Relaxed point defects in Te3S5Ga8 (R3m)

Each is one defect in a periodic cell, named by the atoms that it adds and removes. Nearby atoms may have rearranged, and its site needn't be the most stable one. Unless it was free, the lattice is the bulk crystal's, which may come from another functional.

Ga in place of one S atom (Ga33S19Te12, charge -3), loosely relaxed in r2SCAN+rVV10:
64
Lattice="-7.5417 -4.3542 8.1222 0 8.7085 8.1222 -7.5417 4.3542 -8.1222" pbc="T T T"
S -7.541 4.349 -7.502
Ga -9.248 3.384 -3.974
Ga -5.831 3.385 -3.976
Ga -7.541 6.265 -3.951
Ga -7.537 4.316 -2.429
Te -9.467 3.244 -0.041
Te -5.612 3.245 -0.037
Te -7.539 6.639 0.017
Te -11.342 0.015 0.085
Te -3.739 0.013 0.077
Te -13.223 3.197 0.118
Te -1.857 3.196 0.106
Te -9.419 9.861 0.101
Te -5.666 9.856 0.096
S -7.541 -0.012 0.399
S -11.326 6.535 0.393
S -3.754 6.535 0.393
Ga -7.541 2.132 1.322
Ga -9.47 5.465 1.316
Ga -5.61 5.467 1.318
Ga -11.284 2.189 1.515
Ga -3.793 2.187 1.511
Ga -7.542 8.752 1.51
Ga -9.436 -1.067 3.831
Ga -5.641 -1.065 3.829
Ga -7.54 2.182 3.764
Ga -13.17 5.398 3.83
Ga -9.42 5.438 3.759
Ga -5.659 5.439 3.76
Ga -1.909 5.397 3.829
Ga -11.278 8.676 3.827
Ga -3.804 8.677 3.827
Ga -11.319 2.143 3.927
Ga -3.757 2.145 3.924
Ga -7.54 8.745 3.915
S -7.538 0.019 4.784
S -9.376 3.294 4.785
S -5.702 3.293 4.783
S -11.289 6.504 4.797
S -7.54 6.496 4.775
S -3.789 6.505 4.797
S -11.179 0.007 4.927
S -3.9 0.011 4.926
S -13.129 3.332 4.883
S -1.949 3.333 4.887
S -9.476 9.698 4.875
S -5.606 9.698 4.877
Te -7.541 2.149 8.136
Te -5.665 5.438 8.15
Te -9.417 5.438 8.151
Ga -9.489 1.082 9.52
Ga -5.593 1.087 9.523
Ga -11.326 4.287 9.523
Ga -7.541 4.319 9.532
Ga -3.758 4.286 9.523
Ga -9.386 7.661 9.522
Ga -5.695 7.663 9.519
Ga -7.545 -2.246 9.816
Ga -13.223 7.662 9.787
Ga -1.862 7.668 9.788
Ga -7.541 4.323 11.95
S -7.54 2.156 12.926
S -9.421 5.426 12.906
S -5.659 5.428 12.905

Ga in place of one S atom (Ga33S19Te12, charge +2, atomic moments summing to 0.6 μB), loosely relaxed in r2SCAN+rVV10:
64
Lattice="-7.5417 -4.3542 8.1222 0 8.7085 8.1222 -7.5417 4.3542 -8.1222" pbc="T T T"
Ga -7.546 4.367 -6.131
Ga -9.621 3.153 -4.178
Ga -5.484 3.166 -4.18
Ga -7.543 6.839 -4.164
S -7.549 4.385 -3.645
Te -11.341 0.032 0.02
Te -3.741 0.026 0.021
Te -13.19 3.27 0.01
Te -1.895 3.261 0.015
Te -7.543 6.503 0.031
Te -9.422 9.746 -0.005
Te -5.67 9.75 -0.003
Te -5.642 3.249 0.051
Te -9.441 3.251 0.051
S -7.542 0.015 0.396
S -11.309 6.519 0.407
S -3.778 6.517 0.401
Ga -7.543 2.105 1.427
Ga -9.495 5.47 1.422
Ga -5.592 5.468 1.419
Ga -7.546 8.678 1.447
Ga -11.335 2.183 1.466
Ga -3.752 2.177 1.468
Ga -9.39 -1.082 3.847
Ga -5.702 -1.082 3.849
Ga -13.171 5.475 3.846
Ga -5.652 5.451 3.85
Ga -1.916 5.478 3.843
Ga -11.329 8.676 3.846
Ga -3.757 8.677 3.841
Ga -11.299 2.206 3.888
Ga -7.542 2.168 3.855
Ga -3.791 2.202 3.89
Ga -9.433 5.451 3.852
Ga -7.548 8.675 3.868
S -9.415 3.276 4.848
S -5.671 3.277 4.85
S -11.264 0.019 4.886
S -7.547 0 4.875
S -3.832 0.017 4.893
S -13.137 3.332 4.935
S -1.95 3.334 4.93
S -11.31 6.543 4.87
S -7.542 6.525 4.854
S -3.778 6.545 4.87
S -9.437 9.74 4.894
S -5.653 9.747 4.879
Te -7.544 2.185 8.145
Te -9.433 5.454 8.135
Te -5.654 5.456 8.138
Ga -9.489 1.137 9.524
Ga -5.601 1.14 9.528
Ga -11.282 4.248 9.527
Ga -3.807 4.251 9.531
Ga -7.544 4.359 9.546
Ga -9.351 7.642 9.53
Ga -5.733 7.644 9.532
Ga -7.537 -1.899 9.63
Ga -12.975 7.427 9.583
Ga -2.108 7.418 9.59
Ga -7.545 4.35 11.965
S -7.543 2.179 12.95
S -9.43 5.445 12.942
S -5.66 5.443 12.943

Ga in place of one S atom (Ga33S19Te12, charge -2, atomic moments summing to 0.5 μB), loosely relaxed in r2SCAN+rVV10:
64
Lattice="-7.5417 -4.3542 8.1222 0 8.7085 8.1222 -7.5417 4.3542 -8.1222" pbc="T T T"
S -7.541 4.374 -7.666
Ga -9.414 3.243 -4.29
Ga -5.66 3.279 -4.236
Ga -7.533 6.537 -4.01
S -7.6 4.219 -3.216
Te -3.763 -0.003 0.011
Te -5.655 3.251 0.009
Te -7.556 6.513 -0.017
Te -9.425 9.789 0.026
Te -11.323 0.078 0.099
Te -9.487 3.248 0.103
Te -1.852 3.237 0.059
S -7.539 -0.004 0.402
Te -13.199 3.262 0.354
S -3.739 6.514 0.406
S -11.322 6.505 0.454
Ga -7.55 2.108 1.398
Ga -3.768 2.169 1.416
Ga -5.593 5.474 1.361
Ga -7.523 8.688 1.381
Ga -9.489 5.479 1.451
Ga -11.267 2.156 1.742
Ga -9.427 -1.112 3.822
Ga -5.662 -1.105 3.825
Ga -7.529 2.164 3.826
Ga -3.784 2.175 3.834
Ga -5.656 5.445 3.798
Ga -11.298 8.674 3.835
Ga -7.531 8.686 3.807
Ga -3.776 8.692 3.801
Ga -9.43 5.445 3.889
Ga -1.892 5.445 3.871
Ga -13.193 5.385 4.124
Ga -11.332 2.192 4.223
S -7.528 -0.021 4.825
S -3.783 -0.019 4.81
S -5.658 3.272 4.79
S -7.503 6.542 4.819
S -3.804 6.541 4.814
S -9.412 9.776 4.786
S -5.655 9.765 4.795
S -11.251 -0.157 4.905
S -9.256 3.296 4.905
S -2.04 3.293 4.883
S -11.227 6.624 4.92
Ga -13.236 3.25 5.303
Te -9.414 5.443 8.14
Te -5.654 5.418 8.145
Te -13.189 5.484 8.14
Te -7.503 2.135 8.172
Ga -11.309 4.279 9.492
Ga -7.543 4.318 9.538
Ga -3.764 4.257 9.531
Ga -5.712 7.639 9.511
Ga -1.818 7.648 9.528
Ga -9.379 7.655 9.517
Ga -9.454 1.097 9.551
Ga -13.259 7.681 9.575
Ga -7.616 -2.286 9.772
Ga -5.601 1.202 9.781
Ga -7.552 4.323 11.955
S -9.434 5.424 12.903
S -5.656 5.435 12.93
S -7.635 2.267 13.022

Te in place of one Ga atom (Ga31S20Te13, charge +1), loosely relaxed in r2SCAN+rVV10:
64
Lattice="-7.5417 -4.3542 8.1222 0 8.7085 8.1222 -7.5417 4.3542 -8.1222" pbc="T T T"
S -7.537 4.39 -7.698
Ga -9.42 3.256 -4.284
Ga -5.665 3.257 -4.279
Ga -7.543 6.488 -4.246
S -7.543 4.327 -3.253
Te -11.358 0.082 0.028
Te -3.72 0.084 0.028
Te -9.438 3.274 0.025
Te -5.641 3.271 0.026
Te -7.538 6.557 0.043
Te -9.401 9.803 0.066
Te -5.659 9.803 0.06
S -7.543 -0.035 0.396
S -11.309 6.538 0.466
S -3.77 6.539 0.476
Ga -7.541 2.091 1.378
Ga -9.462 5.474 1.422
Ga -5.62 5.47 1.424
Ga -11.322 2.24 1.455
Ga -3.755 2.239 1.454
Ga -7.533 8.706 1.469
Ga -5.672 -1.15 3.802
Ga -9.413 -1.137 3.822
Ga -7.541 2.135 3.811
Ga -11.288 2.159 3.872
Ga -3.795 2.155 3.87
Ga -9.416 5.417 3.853
Ga -5.668 5.417 3.855
Ga -11.317 8.698 3.861
Ga -7.542 8.685 3.883
Ga -3.778 8.703 3.886
Ga -13.163 5.375 3.96
Ga -1.918 5.371 3.961
S -7.536 -0.051 4.804
S -11.29 -0.031 4.811
S -3.799 -0.04 4.801
S -9.395 3.236 4.845
S -5.686 3.233 4.842
S -9.432 9.791 4.835
S -13.18 3.196 4.89
S -1.904 3.192 4.892
S -11.287 6.529 4.872
S -7.543 6.505 4.86
S -3.794 6.527 4.873
S -5.661 9.796 4.851
Te -5.442 5.519 7.914
Te -9.612 5.501 7.987
Te -9.396 -0.984 8.196
Te -5.682 -0.985 8.198
Te -7.536 2.363 8.396
Ga -3.773 4.309 9.538
Ga -5.676 7.632 9.462
Ga -13.26 7.672 9.536
Ga -9.41 7.66 9.486
Ga -1.818 7.675 9.532
Ga -7.54 -2.221 9.564
Ga -11.32 4.296 9.57
Ga -9.516 1.164 9.66
Ga -5.557 1.164 9.657
Te -7.532 4.748 9.913
Ga -7.563 4.151 12.458
S -5.636 5.426 13.049
S -9.467 5.439 13.069
S -7.543 1.956 13.191

Te in place of one Ga atom (Ga31S20Te13, charge +3), loosely relaxed in r2SCAN+rVV10:
64
Lattice="-7.5417 -4.3542 8.1222 0 8.7085 8.1222 -7.5417 4.3542 -8.1222" pbc="T T T"
S -7.544 4.313 -7.686
Ga -9.424 3.257 -4.25
Ga -5.66 3.256 -4.251
Ga -7.538 6.488 -4.243
S -7.541 4.328 -3.242
Te -9.449 3.275 0.045
Te -5.635 3.278 0.042
Te -7.539 6.547 0.011
Te -9.408 9.792 0.021
Te -5.683 9.794 0.02
Te -13.176 3.154 0.054
Te -1.912 3.151 0.057
S -11.329 6.549 0.367
S -3.737 6.553 0.358
S -7.541 0.108 0.456
Ga -9.48 5.499 1.4
Ga -5.588 5.505 1.394
Ga -3.841 2.15 1.506
Ga -11.248 2.155 1.51
Ga -7.541 2.224 1.462
Ga -7.544 8.685 1.451
Ga -9.415 5.446 3.841
Ga -5.66 5.447 3.836
Ga -11.251 8.659 3.838
Ga -3.833 8.659 3.832
Ga -11.293 2.167 3.939
Ga -7.541 2.246 3.899
Ga -3.79 2.165 3.934
Ga -13.122 5.396 3.859
Ga -1.955 5.396 3.851
Ga -7.541 8.704 3.872
Ga -9.42 -0.966 3.961
Ga -5.661 -0.969 3.959
S -7.537 6.529 4.842
S -11.323 0 4.927
S -3.76 0.001 4.927
S -13.196 3.264 4.862
S -9.426 3.306 4.901
S -5.655 3.308 4.897
S -1.883 3.262 4.854
S -11.304 6.527 4.867
S -3.772 6.528 4.863
S -9.439 9.782 4.857
S -5.642 9.782 4.855
S -7.54 0.074 4.955
Te -7.53 1.885 8.068
Te -11.301 8.694 8.137
Te -3.787 8.689 8.139
Te -9.512 5.666 8.199
Te -5.583 5.65 8.206
Ga -9.592 1.029 9.545
Te -7.555 4.197 9.502
Ga -11.375 4.271 9.527
Ga -3.712 4.268 9.535
Ga -7.543 -2.314 9.581
Ga -5.476 1.029 9.553
Ga -13.248 7.633 9.559
Ga -1.841 7.631 9.56
Ga -9.322 7.842 9.669
Ga -5.763 7.835 9.668
Ga -7.539 4.342 12.494
S -7.54 2.116 12.933
S -9.452 5.467 12.927
S -5.63 5.468 12.932

Te in place of one Ga atom (Ga31S20Te13, charge -1), loosely relaxed in r2SCAN+rVV10:
64
Lattice="-7.5417 -4.3542 8.1222 0 8.7085 8.1222 -7.5417 4.3542 -8.1222" pbc="T T T"
S -7.548 4.386 -7.655
Ga -5.667 3.264 -4.289
Ga -9.422 3.258 -4.25
Ga -7.64 6.469 -4.133
S -7.501 4.259 -3.246
Te -9.435 3.244 -0.002
Te -7.513 6.526 -0.014
Te -9.412 9.804 0.033
Te -5.654 9.787 0.037
Te -3.741 0.045 0.065
Te -13.237 3.221 0.064
Te -5.631 3.225 0.055
Te -1.9 3.344 0.278
S -7.549 -0.023 0.392
S -11.301 6.527 0.355
S -3.784 6.545 0.559
Ga -9.471 5.466 1.338
Ga -7.556 2.084 1.39
Ga -11.309 2.159 1.426
Ga -5.655 5.43 1.42
Ga -7.533 8.674 1.423
Ga -3.802 2.161 1.579
Ga -5.652 -1.098 3.807
Ga -11.321 2.149 3.847
Ga -7.538 2.131 3.825
Ga -12.995 5.405 3.821
Ga -9.42 5.431 3.768
Ga -5.845 5.377 3.819
Ga -11.298 8.679 3.823
Ga -7.547 8.694 3.846
Ga -9.417 -1.1 3.851
Ga -3.844 8.759 3.89
Ga -3.715 2.103 3.996
Te -1.889 6.148 4.173
S -11.307 -0.019 4.831
S -7.536 -0.022 4.838
S -13.166 3.245 4.838
S -9.421 3.249 4.78
S -11.179 6.51 4.837
S -7.649 6.509 4.827
S -9.43 9.772 4.808
S -3.82 -0.111 4.857
S -5.71 3.227 4.853
S -4.336 6.7 4.915
S -5.727 9.861 4.852
S -1.912 2.75 5.188
Te -5.661 5.431 8.142
Te -11.313 8.697 8.14
Te -9.419 5.408 8.195
Te -7.528 2.185 8.269
Ga -5.523 1.081 9.531
Ga -3.771 4.265 9.507
Ga -13.253 7.648 9.53
Ga -9.374 7.641 9.535
Ga -5.709 7.651 9.503
Ga -11.331 4.33 9.602
Ga -7.515 4.394 9.618
Ga -1.821 7.648 9.562
Ga -7.536 -2.251 9.685
Ga -9.478 1.236 9.716
Ga -7.456 4.398 12.024
S -9.421 5.472 12.986
S -5.567 5.509 12.953
S -6.95 2.365 13.059

Te in place of one Ga atom (Ga31S20Te13, charge -3), relaxed in r2SCAN+rVV10:
64
Lattice="-7.5417 -4.3542 8.1222 0 8.7085 8.1222 -7.5417 4.3542 -8.1222" pbc="T T T"
S -7.552 4.418 -7.635
Ga -9.422 3.276 -4.267
Ga -5.687 3.284 -4.286
Ga -7.779 6.641 -4.142
S -7.521 4.315 -3.299
Te -11.341 0.043 -0.003
Te -9.461 3.298 -0.001
Te -3.784 0.082 0.111
Te -7.493 6.554 0.103
Te -5.605 9.783 0.131
Te -5.601 3.304 0.211
S -3.848 6.59 0.18
Te -13.253 3.352 0.276
S -7.588 0.033 0.386
S -11.337 6.573 0.48
Ga -7.587 2.126 1.415
Ga -9.496 5.499 1.404
Ga -11.301 2.18 1.463
Ga -5.499 5.577 1.513
Ga -7.562 8.751 1.46
Ga -3.621 2.267 1.551
Te -1.632 5.413 3.249
Ga -9.447 -1.067 3.845
Ga -5.673 -1.065 3.801
Ga -7.566 2.201 3.839
Ga -9.444 5.502 3.822
Ga -11.347 2.216 3.878
Ga -11.278 8.734 3.862
Ga -7.546 8.747 3.883
Ga -3.611 2.241 3.988
Ga -13.418 5.63 3.979
Ga -5.541 5.597 3.953
Ga -3.791 8.52 3.961
S -5.656 3.308 4.734
S -11.336 0.025 4.846
S -7.558 0.024 4.837
S -3.827 -0.047 4.779
S -13.264 3.33 4.758
S -9.444 3.308 4.834
S -11.237 6.572 4.824
S -7.599 6.555 4.806
S -5.672 9.866 4.803
S -9.418 9.831 4.869
S -4.19 6.767 5.317
S -1.937 2.67 5.422
Te -9.441 -1.251 7.862
Te -7.395 2.307 7.853
Te -1.854 5.471 8.096
Te -5.693 5.435 8.237
Te -9.38 5.383 8.35
Ga -9.444 1.115 8.926
Ga -3.717 4.345 9.55
Ga -1.827 7.646 9.542
Ga -13.259 7.691 9.544
Ga -9.409 7.696 9.54
Ga -5.764 7.689 9.52
Ga -11.301 4.156 9.648
Ga -7.704 -2.163 9.656
Ga -5.723 1.305 9.659
Ga -7.491 4.177 9.699
Ga -7.47 4.204 12.137
S -9.428 5.437 12.871
S -5.595 5.549 12.921
S -7.01 2.547 13.591

Te in place of one Ga atom (Ga31S20Te13, charge +2, atomic moments summing to 0.6 μB), loosely relaxed in r2SCAN+rVV10:
64
Lattice="-7.5417 -4.3542 8.1222 0 8.7085 8.1222 -7.5417 4.3542 -8.1222" pbc="T T T"
S -7.542 4.309 -7.692
Ga -7.541 6.512 -4.267
Ga -9.42 3.273 -4.249
Ga -5.662 3.272 -4.249
S -7.54 4.349 -3.247
Te -9.453 3.267 0.039
Te -5.632 3.267 0.038
Te -7.541 6.542 0.006
Te -9.426 9.784 0.033
Te -5.658 9.785 0.035
Te -13.155 3.156 0.085
Te -1.927 3.153 0.084
S -11.339 6.553 0.39
S -3.74 6.552 0.391
S -7.541 0.058 0.496
Ga -7.542 2.199 1.445
Ga -9.496 5.491 1.392
Ga -5.585 5.492 1.391
Ga -7.543 8.68 1.444
Ga -11.247 2.122 1.489
Ga -3.838 2.121 1.487
Ga -13.201 5.481 3.809
Ga -9.421 5.452 3.83
Ga -5.658 5.453 3.829
Ga -1.877 5.481 3.807
Ga -11.298 2.182 3.906
Ga -7.539 2.236 3.872
Ga -3.781 2.181 3.904
Ga -11.272 8.691 3.881
Ga -7.541 8.707 3.866
Ga -3.809 8.692 3.881
Ga -9.453 -1.013 3.963
Ga -5.629 -1.013 3.963
S -13.205 3.311 4.798
S -1.875 3.311 4.797
S -11.321 6.525 4.84
S -7.539 6.535 4.842
S -3.758 6.525 4.838
S -11.337 0.025 4.922
S -7.54 0.049 4.897
S -3.745 0.025 4.923
S -9.427 3.306 4.871
S -5.651 3.306 4.87
S -9.423 9.797 4.861
S -5.659 9.796 4.861
Te -7.54 1.859 7.793
Te -11.282 8.659 8.144
Te -3.802 8.656 8.143
Te -9.422 5.536 8.293
Te -5.662 5.534 8.297
Ga -9.465 1.098 9.47
Ga -5.615 1.101 9.471
Ga -7.541 -2.311 9.566
Ga -11.366 4.261 9.573
Ga -3.717 4.261 9.574
Ga -13.247 7.632 9.558
Ga -1.838 7.63 9.558
Te -7.544 4.073 9.738
Ga -9.341 7.765 9.672
Ga -5.744 7.764 9.673
Ga -7.541 4.471 12.439
S -7.54 2.201 12.999
S -9.5 5.505 13.058
S -5.581 5.504 13.058

Te in place of one Ga atom (Ga31S20Te13, charge -2, atomic moments summing to 0.6 μB), loosely relaxed in r2SCAN+rVV10:
64
Lattice="-7.5417 -4.3542 8.1222 0 8.7085 8.1222 -7.5417 4.3542 -8.1222" pbc="T T T"
S -7.556 4.39 -7.679
Ga -9.416 3.288 -4.281
Ga -5.688 3.299 -4.285
Ga -7.685 6.575 -4.21
S -7.535 4.329 -3.271
Te -11.338 0.035 0.014
Te -9.455 3.287 0.017
Te -3.799 0.049 0.071
Te -7.52 6.549 0.091
Te -5.609 9.785 0.13
Te -13.236 3.347 0.217
Te -5.649 3.309 0.161
S -3.854 6.578 0.278
S -7.582 0.029 0.398
S -11.327 6.568 0.469
Ga -7.584 2.12 1.423
Ga -9.498 5.489 1.413
Ga -11.31 2.18 1.463
Ga -3.697 2.225 1.486
Ga -5.56 5.547 1.513
Ga -7.563 8.74 1.461
Te -1.454 5.339 3.355
Ga -5.668 -1.039 3.804
Ga -7.565 2.195 3.847
Ga -9.434 5.493 3.833
Ga -9.444 -1.074 3.852
Ga -11.329 2.214 3.88
Ga -3.699 2.194 3.917
Ga -11.286 8.733 3.867
Ga -7.546 8.74 3.884
Ga -13.294 5.627 3.987
Ga -5.598 5.592 3.956
Ga -3.831 8.573 3.979
S -11.334 0.025 4.845
S -7.556 0.022 4.844
S -3.803 -0.02 4.796
S -13.241 3.319 4.766
S -9.434 3.305 4.842
S -5.667 3.298 4.758
S -7.61 6.561 4.84
S -9.421 9.842 4.849
S -5.69 9.884 4.827
S -11.213 6.577 4.863
S -1.94 2.892 5.18
S -4.15 6.732 5.252
Te -9.442 -1.234 7.915
Te -7.448 2.265 7.985
Te -1.872 5.468 8.123
Te -5.702 5.43 8.234
Te -9.416 5.412 8.333
Ga -9.491 1.071 9.031
Ga -13.267 7.689 9.538
Ga -9.406 7.701 9.548
Ga -5.756 7.682 9.512
Ga -1.84 7.661 9.527
Ga -7.651 -2.203 9.597
Ga -3.739 4.331 9.553
Ga -5.671 1.259 9.665
Ga -11.315 4.198 9.664
Ga -7.518 4.249 9.701
Ga -7.447 4.282 12.144
S -9.432 5.444 12.903
S -5.581 5.578 12.939
S -7.014 2.541 13.529

S in place of one Ga atom (Ga31S21Te12, charge +1), loosely relaxed in r2SCAN+rVV10:
64
Lattice="-7.5417 -4.3542 8.1222 0 8.7085 8.1222 -7.5417 4.3542 -8.1222" pbc="T T T"
S -7.546 4.364 -7.714
Ga -9.427 3.247 -4.292
Ga -5.664 3.247 -4.292
Ga -7.551 6.478 -4.245
S -7.545 4.311 -3.264
Te -9.436 3.29 0.028
Te -5.658 3.287 0.031
Te -7.544 6.545 0.028
Te -11.315 0.043 0.052
Te -3.773 0.05 0.056
S -7.546 0.018 0.416
S -11.332 6.544 0.445
S -3.766 6.541 0.456
Ga -7.547 2.126 1.405
Ga -11.314 2.229 1.449
Ga -9.483 5.493 1.419
Ga -5.615 5.488 1.426
Ga -7.542 8.699 1.427
Ga -3.78 2.233 1.456
Ga -9.394 -1.143 3.839
Ga -5.701 -1.147 3.838
Ga -7.546 2.166 3.835
Ga -9.433 5.431 3.848
Ga -11.358 8.692 3.831
Ga -7.544 8.699 3.845
Ga -3.748 8.686 3.845
Ga -11.297 2.148 3.869
Ga -3.803 2.145 3.877
Ga -5.669 5.427 3.856
Ga -13.158 5.365 3.959
Ga -1.935 5.368 3.965
S -3.804 -0.054 4.804
S -11.291 -0.05 4.805
S -7.547 -0.012 4.841
S -9.42 3.251 4.848
S -7.552 6.528 4.828
S -9.453 9.775 4.796
S -5.642 9.778 4.807
S -13.189 3.185 4.891
S -5.678 3.249 4.858
S -1.911 3.188 4.895
S -11.298 6.535 4.87
S -3.8 6.529 4.878
Te -5.652 5.539 7.938
Te -9.426 5.522 7.96
Te -13.16 5.446 8.148
Te -1.921 5.448 8.147
Te -9.395 -1.013 8.193
Te -5.698 -1.012 8.195
Te -7.557 2.466 8.607
Ga -11.178 4.311 9.52
Ga -3.914 4.318 9.504
Ga -9.353 7.619 9.512
Ga -5.741 7.615 9.51
Ga -13.258 7.661 9.524
Ga -1.834 7.661 9.526
Ga -7.547 -2.251 9.565
Ga -9.562 1.12 9.673
Ga -5.54 1.127 9.663
S -7.529 4.368 10.157
Ga -7.552 4.185 12.42
S -7.545 2 13.14
S -9.448 5.418 13.065
S -5.654 5.416 13.065

S in place of one Ga atom (Ga31S21Te12, charge +3), loosely relaxed in r2SCAN+rVV10:
64
Lattice="-7.5417 -4.3542 8.1222 0 8.7085 8.1222 -7.5417 4.3542 -8.1222" pbc="T T T"
S -7.543 4.31 -7.679
Ga -9.426 3.26 -4.24
Ga -5.657 3.262 -4.24
Ga -7.54 6.496 -4.24
S -7.542 4.334 -3.238
Te -13.198 3.176 0.035
Te -1.888 3.175 0.037
Te -9.441 3.28 0.04
Te -5.643 3.28 0.037
Te -7.539 6.538 0.007
Te -9.436 9.793 0.014
Te -5.655 9.793 0.016
S -11.319 6.534 0.349
S -3.756 6.54 0.343
S -7.541 0.119 0.425
Ga -9.478 5.499 1.404
Ga -5.595 5.501 1.399
Ga -7.546 8.684 1.436
Ga -11.251 2.156 1.487
Ga -7.542 2.221 1.465
Ga -3.836 2.151 1.484
Ga -9.416 5.453 3.847
Ga -5.66 5.452 3.843
Ga -11.23 8.643 3.847
Ga -3.85 8.642 3.847
Ga -11.293 2.167 3.922
Ga -7.542 2.237 3.905
Ga -3.788 2.166 3.919
Ga -13.089 5.387 3.863
Ga -1.988 5.388 3.856
Ga -7.54 8.699 3.866
Ga -9.409 -0.939 3.975
Ga -5.672 -0.942 3.974
S -7.537 6.527 4.849
S -11.327 0.007 4.934
S -3.754 0.008 4.933
S -13.193 3.255 4.865
S -9.429 3.305 4.889
S -5.653 3.304 4.885
S -1.887 3.256 4.861
S -11.29 6.521 4.902
S -3.787 6.519 4.899
S -9.43 9.785 4.862
S -5.65 9.787 4.86
S -7.539 0.092 5.007
Te -11.283 8.647 8.145
Te -3.805 8.639 8.147
Te -7.533 2.078 8.222
Te -9.412 5.59 8.323
Te -5.678 5.581 8.328
S -7.547 4.239 9.474
Ga -7.543 -2.308 9.582
Ga -9.615 1.042 9.557
Ga -5.459 1.038 9.566
Ga -11.372 4.229 9.55
Ga -3.714 4.225 9.551
Ga -13.254 7.621 9.571
Ga -1.832 7.62 9.571
Ga -9.289 7.863 9.691
Ga -5.797 7.857 9.691
Ga -7.54 4.339 12.237
S -7.539 2.139 12.822
S -9.429 5.459 12.831
S -5.652 5.457 12.834

S in place of one Ga atom (Ga31S21Te12, charge -1), relaxed in r2SCAN+rVV10:
64
Lattice="-7.5417 -4.3542 8.1222 0 8.7085 8.1222 -7.5417 4.3542 -8.1222" pbc="T T T"
S -7.569 4.348 -7.719
Ga -9.403 3.281 -4.252
Ga -5.643 3.283 -4.309
Ga -7.524 6.529 -4.294
S -7.521 4.36 -3.27
Te -5.667 3.239 0.044
Te -7.566 6.527 0.028
Te -11.288 -0.007 0.062
Te -9.446 3.215 0.101
Te -13.193 3.286 0.079
Te -1.917 3.308 0.096
Te -5.744 9.772 0.079
S -3.766 6.548 0.395
S -7.515 -0.067 0.524
S -11.317 6.517 0.519
Ga -3.791 2.149 1.444
Ga -5.579 5.487 1.378
Ga -7.652 8.693 1.428
Ga -11.358 2.134 1.465
Ga -7.533 2.06 1.457
Ga -9.476 5.44 1.451
Ga -3.675 8.708 3.734
Ga -9.405 -1.172 3.795
Ga -5.636 5.442 3.807
Ga -13.209 5.461 3.792
Ga -1.845 5.52 3.769
Ga -7.53 8.696 3.846
Ga -5.611 -1.078 3.93
Ga -11.307 2.153 3.869
Ga -7.522 2.151 3.885
Ga -3.757 2.184 3.864
Ga -9.408 5.421 3.879
Ga -11.252 8.696 3.998
S -5.603 9.782 4.738
S -11.302 -0.032 4.826
S -7.55 -0.038 4.842
S -13.199 3.275 4.82
S -1.86 3.324 4.776
S -11.322 6.484 4.849
S -7.503 6.524 4.845
S -3.756 6.55 4.782
S -3.709 0.038 4.907
S -9.416 3.239 4.851
S -5.633 3.289 4.855
S -9.36 9.814 4.9
Te -9.499 5.469 7.76
Te -7.534 2.276 7.95
Te -2.078 5.414 8.192
Te -3.809 8.666 8.168
Te -6.015 5.169 8.596
Ga -9.365 1.288 9.448
Ga -11.163 4.36 9.385
Ga -7.557 -2.244 9.522
Ga -5.752 1.204 9.474
Ga -9.357 7.424 9.464
Ga -1.842 7.647 9.545
Ga -13.261 7.661 9.508
Ga -5.68 7.58 9.625
Ga -3.856 4.212 9.719
S -7.697 4.944 10.351
Ga -7.361 4.409 12.476
S -7.505 2.158 13.063
S -9.431 5.427 13.092
S -5.469 5.516 13.239

S in place of one Ga atom (Ga31S21Te12, charge -3), loosely relaxed in r2SCAN+rVV10:
64
Lattice="-7.5417 -4.3542 8.1222 0 8.7085 8.1222 -7.5417 4.3542 -8.1222" pbc="T T T"
S -7.551 4.401 -7.628
Ga -9.425 3.234 -4.271
Ga -5.65 3.262 -4.283
Ga -7.689 6.525 -4.114
S -7.495 4.269 -3.291
Te -11.316 0.051 0.028
Te -9.421 3.307 0.048
Te -9.426 9.791 0.004
Te -3.789 0.044 0.063
Te -7.554 6.56 0.143
S -3.887 6.632 0.134
Te -5.676 9.801 0.105
Te -13.208 3.288 0.222
Te -5.546 3.29 0.186
S -7.554 0.045 0.415
S -11.374 6.553 0.483
Ga -7.517 2.151 1.431
Ga -11.26 2.183 1.495
Ga -3.604 2.186 1.549
Ga -9.54 5.502 1.482
Ga -5.559 5.592 1.49
Ga -7.587 8.759 1.513
S -2.361 4.996 3.095
Ga -4.604 5.358 3.692
Ga -5.665 -1.115 3.812
Ga -9.405 -1.059 3.854
Ga -11.275 2.221 3.913
Ga -7.448 2.256 3.851
Ga -9.408 5.566 3.906
Ga -11.318 8.718 3.885
Ga -7.582 8.664 3.931
Ga -3.548 2.107 3.977
Ga -13.296 5.579 3.994
Ga -3.832 8.577 3.963
S -5.47 3.294 4.723
S -3.806 -0.139 4.823
S -11.296 0.019 4.846
S -7.508 0.045 4.827
S -13.2 3.287 4.817
S -9.368 3.32 4.847
S -5.68 9.863 4.808
S -11.315 6.569 4.888
S -7.65 6.597 4.87
S -9.456 9.823 4.868
S -4.159 6.832 5.323
S -1.869 2.661 5.366
Te -9.407 -1.262 7.907
Te -7.55 2.197 8.155
Te -5.722 5.402 8.194
Te -9.429 5.423 8.288
Ga -9.685 1.043 9.09
Ga -1.844 7.639 9.536
Ga -13.246 7.687 9.549
Ga -9.374 7.699 9.549
Ga -5.736 7.652 9.512
Ga -11.349 4.199 9.62
Ga -3.773 4.325 9.565
Ga -7.648 -2.188 9.665
Ga -5.658 1.18 9.685
Ga -7.546 4.303 9.683
Ga -7.519 4.23 12.101
S -9.435 5.467 12.893
S -5.655 5.486 12.958
S -7.385 2.3 13.238
